Relaxed structures: Fm-3m Au(111) on R-3c IrF3(0001)

6 cells of Au(111) on 2 of IrF3(0001), with [1-21] along [1-210]; the film is strained by −2.9% and −2.9% in the plane and +3.9% along its normal. The learned potential PET-MAD placed the film on the substrate, for up to three pairs of terminations. DFT then relaxed up to 6 Å on each side of the interface, with the rest of the substrate held and the rest of the film rigid, and the same atoms of each slab alone.

The interface (Au30F48Ir16), relaxed in r2SCAN+rVV10:
94
Lattice="4.8882 0 0 0 8.4665 0 0 0 43.2" pbc="T T F"
F 3.887 3.085 6.916
F 3.041 5.854 6.994
Ir 4.754 4.928 7.154
F 1.517 3.816 7.279
F 0.719 6.734 7.335
F 3.094 8.405 7.332
F 0.977 1.347 7.518
Ir 2.38 7.048 8.439
Ir 0.244 2.783 8.463
F 4.108 1.48 9.593
F 1.608 5.569 9.644
F 4.062 7.103 9.567
F 1.685 8.415 9.728
F 1.693 2.677 9.807
F 4.16 4.165 9.767
Ir 4.886 0.01 10.798
Ir 2.465 4.212 10.843
F 0.789 1.455 11.973
F 3.309 2.822 11.973
F 0.789 4.19 11.973
F 3.234 5.688 11.973
F 0.865 7.056 11.973
F 3.234 8.423 11.973
Ir 2.444 1.411 13.107
Ir 0 5.644 13.107
F 1.579 0 14.24
F 4.099 1.367 14.24
F 1.655 2.866 14.24
F 4.023 4.233 14.24
F 1.655 5.601 14.24
F 4.099 7.099 14.24
Ir 0 2.822 15.374
Ir 2.444 7.056 15.374
F 3.234 0.044 16.507
F 0.865 1.411 16.507
F 3.234 2.778 16.507
F 0.789 4.277 16.507
F 3.309 5.644 16.507
F 0.789 7.012 16.507
Ir 0 0 17.641
Ir 2.444 4.233 17.641
F 1.604 2.779 18.746
F 4.094 1.44 18.797
F 4.093 4.204 18.777
F 1.652 5.686 18.768
F 4.02 7.097 18.813
F 1.65 8.425 18.786
Ir 2.442 1.398 19.947
Ir 0.002 5.66 19.911
F 0.845 4.173 20.943
F 3.238 5.676 21.031
F 0.824 7.103 21.03
F 0.802 1.35 21.091
F 3.236 2.848 21.072
F 3.269 0.063 21.198
Ir 0.003 2.813 22.2
Ir 2.427 7.057 22.279
F 1.679 2.771 23.228
F 4.077 4.27 23.231
F 1.571 5.569 23.222
F 4.203 1.579 23.508
F 3.899 7.032 23.498
F 1.605 8.251 23.531
Ir 2.428 4.196 24.494
Au 3.306 8.39 25.957
Au 0.844 1.317 26.078
Au 0.854 6.997 26.101
Au 3.268 2.632 26.339
Au 0.703 4.158 26.378
Au 3.285 5.688 26.379
Au 1.656 8.402 28.592
Au 4.091 1.313 28.703
Au 1.613 2.732 28.749
Au 4.094 7.021 28.723
Au 4.043 4.161 28.784
Au 1.613 5.598 28.756
Au 2.321 1.345 31.161
Au 4.765 2.756 31.161
Au 2.321 4.167 31.161
Au 4.765 5.578 31.161
Au 2.321 6.989 31.161
Au 4.765 8.4 31.161
Au 0.69 1.339 33.637
Au 3.134 2.75 33.637
Au 0.69 4.161 33.637
Au 3.134 5.572 33.637
Au 0.69 6.983 33.637
Au 3.134 8.394 33.637
Au 3.947 1.34 36.175
Au 1.503 2.751 36.175
Au 3.947 4.162 36.175
Au 1.503 5.573 36.175
Au 3.947 6.984 36.175
Au 1.503 8.395 36.175

The strained slab of Fm-3m Au(111) alone (Au30), relaxed in r2SCAN+rVV10:
30
Lattice="4.8882 0 0 0 8.4665 0 0 0 23.04" pbc="T T F"
Au 3.948 1.353 6.603
Au 1.504 2.764 6.603
Au 3.948 4.175 6.603
Au 1.504 5.586 6.603
Au 3.948 6.997 6.603
Au 1.504 8.408 6.603
Au 0.716 1.35 9.095
Au 3.16 2.762 9.095
Au 0.716 4.173 9.095
Au 3.16 5.584 9.095
Au 0.716 6.995 9.095
Au 3.16 8.406 9.095
Au 2.424 1.349 11.525
Au 4.868 2.76 11.525
Au 2.424 4.171 11.525
Au 4.868 5.583 11.525
Au 2.424 6.994 11.525
Au 4.868 8.405 11.525
Au 4.055 1.343 14
Au 1.61 2.754 14
Au 4.055 4.165 14
Au 1.61 5.577 14
Au 4.055 6.988 14
Au 1.61 8.399 14
Au 0.798 1.344 16.538
Au 3.242 2.755 16.538
Au 0.798 4.166 16.538
Au 3.242 5.577 16.538
Au 0.798 6.988 16.538
Au 3.242 8.399 16.538

The interface (Au30F48Ir16), relaxed in r2SCAN+rVV10:
94
Lattice="4.8882 0 0 0 8.4665 0 0 0 43.2" pbc="T T F"
F 0.985 0.244 6.902
F 1.839 3.008 7.03
Ir 0.125 2.086 7.159
F 3.359 0.984 7.27
F 4.171 3.898 7.35
F 1.792 5.57 7.35
F 3.893 6.98 7.535
Ir 2.514 4.221 8.456
Ir 4.641 8.421 8.46
F 0.835 4.272 9.579
F 0.78 7.122 9.598
F 3.284 2.744 9.651
F 3.208 5.597 9.737
F 0.733 1.344 9.766
F 3.212 8.319 9.822
Ir 0.009 5.655 10.807
Ir 2.426 1.391 10.854
F 1.579 0 11.985
F 4.099 1.367 11.985
F 1.655 2.866 11.985
F 4.023 4.233 11.985
F 1.655 5.601 11.985
F 4.099 7.099 11.985
Ir 0 2.822 13.119
Ir 2.444 7.056 13.119
F 3.234 0.044 14.252
F 0.865 1.411 14.252
F 3.234 2.778 14.252
F 0.789 4.277 14.252
F 3.309 5.644 14.252
F 0.789 7.012 14.252
Ir 0 0 15.386
Ir 2.444 4.233 15.386
F 4.099 1.455 16.52
F 1.579 2.822 16.52
F 4.099 4.19 16.52
F 1.655 5.688 16.52
F 4.023 7.056 16.52
F 1.655 8.423 16.52
Ir 2.444 1.411 17.653
Ir 0 5.644 17.653
F 0.795 1.381 18.79
F 3.236 2.863 18.782
F 0.869 4.276 18.826
F 3.238 5.603 18.799
F 0.795 7.084 18.81
F 3.284 8.423 18.758
Ir 4.887 2.837 19.922
Ir 2.447 7.043 19.961
F 4.044 1.352 20.955
F 1.651 2.853 21.042
F 4.065 4.279 21.043
F 1.653 0.025 21.086
F 4.087 6.994 21.105
F 1.62 5.707 21.211
Ir 4.885 8.457 22.214
Ir 2.461 4.234 22.291
F 0.81 1.449 23.243
F 3.317 2.746 23.234
F 3.209 8.416 23.24
F 0.99 4.21 23.51
F 3.284 5.425 23.545
F 0.685 7.223 23.52
Ir 2.459 1.374 24.506
Au 1.57 5.576 25.974
Au 4.024 4.183 26.113
Au 4.031 6.97 26.092
Au 4.175 1.344 26.396
Au 1.593 2.872 26.385
Au 1.608 8.284 26.354
Au 3.222 5.584 28.606
Au 0.784 4.203 28.734
Au 0.787 6.962 28.717
Au 0.837 1.344 28.798
Au 3.265 2.781 28.769
Au 3.265 8.381 28.764
Au 2.559 1.348 31.175
Au 0.115 2.759 31.175
Au 2.559 4.17 31.175
Au 0.115 5.582 31.175
Au 2.559 6.992 31.175
Au 0.115 8.404 31.175
Au 4.19 1.342 33.65
Au 1.746 2.753 33.65
Au 4.19 4.164 33.65
Au 1.746 5.575 33.65
Au 4.19 6.987 33.65
Au 1.746 8.398 33.65
Au 0.933 1.343 36.188
Au 3.377 2.754 36.188
Au 0.933 4.165 36.188
Au 3.377 5.576 36.188
Au 0.933 6.987 36.188
Au 3.377 8.398 36.188
